Relaxed crystal structures

Ca2SnN2 (Cmce), relaxed in r2SCAN:
{"group": "Cmce", "cell": {"a": 5.084, "b": 11.193, "c": 12.034}, "sites": [["Ca", "8f", 0, 0.0393, 0.1379], ["Ca", "8f", 0, 0.1381, 0.5462], ["Sn", "8f", 0, 0.243, 0.3146], ["N", "8f", 0, 0.062, 0.3589], ["N", "8f", 0, 0.1518, 0.9548]]}

Ca2YN2 (R-3m), relaxed in r2SCAN:
{"group": "R-3m", "cell": {"a": 3.52, "c": 28.117}, "sites": [["Y", "3a", 0, 0, 0], ["N", "6c", 0, 0, 0.2833], ["Ca", "6c", 0, 0, 0.4281]]}

Ca2YN2 (P63/mmc), relaxed in r2SCAN:
{"group": "P6_3/mmc", "cell": {"a": 3.52, "c": 18.749}, "sites": [["Y", "2a", 0, 0, 0], ["N", "4f", "1/3", "2/3", 0.075], ["Ca", "4f", "2/3", "1/3", 0.1421]]}

Ca2LuN2 (P63/mmc), relaxed in r2SCAN:
{"group": "P6_3/mmc", "cell": {"a": 3.46, "c": 18.55}, "sites": [["Lu", "2a", 0, 0, 0], ["N", "4f", "1/3", "2/3", 0.0729], ["Ca", "4f", "2/3", "1/3", 0.1414]]}

Ca2NpN2 (P63/mmc), relaxed in r2SCAN:
{"group": "P6_3/mmc", "cell": {"a": 3.527, "c": 18.395}, "sites": [["Np", "2a", 0, 0, 0], ["N", "4f", "1/3", "2/3", 0.0731], ["Ca", "4f", "2/3", "1/3", 0.1512]]}

Ca2YN2 (R3m), relaxed in r2SCAN:
{"group": "R3m", "cell": {"a": 3.522, "c": 111.627}, "sites": [["Y", "3a", 0, 0, 0], ["Y", "3a", 0, 0, 0.083], ["Y", "3a", 0, 0, 0.1671], ["Y", "3a", 0, 0, 0.2501], ["Ca", "3a", 0, 0, 0.6428], ["Ca", "3a", 0, 0, 0.3572], ["Ca", "3a", 0, 0, 0.7258], ["Ca", "3a", 0, 0, 0.4402], ["Ca", "3a", 0, 0, 0.4766], ["Ca", "3a", 0, 0, 0.8576], ["Ca", "3a", 0, 0, 0.5596], ["Ca", "3a", 0, 0, 0.9406], ["N", "3a", 0, 0, 0.3207], ["N", "3a", 0, 0, 0.6793], ["N", "3a", 0, 0, 0.4038], ["N", "3a", 0, 0, 0.7623], ["N", "3a", 0, 0, 0.8211], ["N", "3a", 0, 0, 0.513], ["N", "3a", 0, 0, 0.9042], ["N", "3a", 0, 0, 0.596]]}

Ca2YN2 (Pmmn), relaxed in r2SCAN:
{"group": "Pmmn", "origin": 2, "cell": {"a": 3.513, "b": 4.935, "c": 11.465}, "sites": [["Y", "2a", 0.25, 0.25, 0.0774], ["Ca", "2a", 0.25, 0.25, 0.7901], ["Ca", "2a", 0.25, 0.25, 0.3712], ["N", "2b", 0.25, 0.75, 0.0689], ["N", "2b", 0.25, 0.75, 0.7646]]}

Ca2YN2 (P-3m1), relaxed in r2SCAN:
{"group": "P-3m1", "cell": {"a": 3.575, "c": 18.444}, "sites": [["Y", "2d", "1/3", "2/3", 0.0981], ["N", "2d", "2/3", "1/3", 0.1477], ["Ca", "2c", 0, 0, 0.249], ["N", "2d", "1/3", "2/3", 0.3233], ["Ca", "2d", "2/3", "1/3", 0.3839]]}
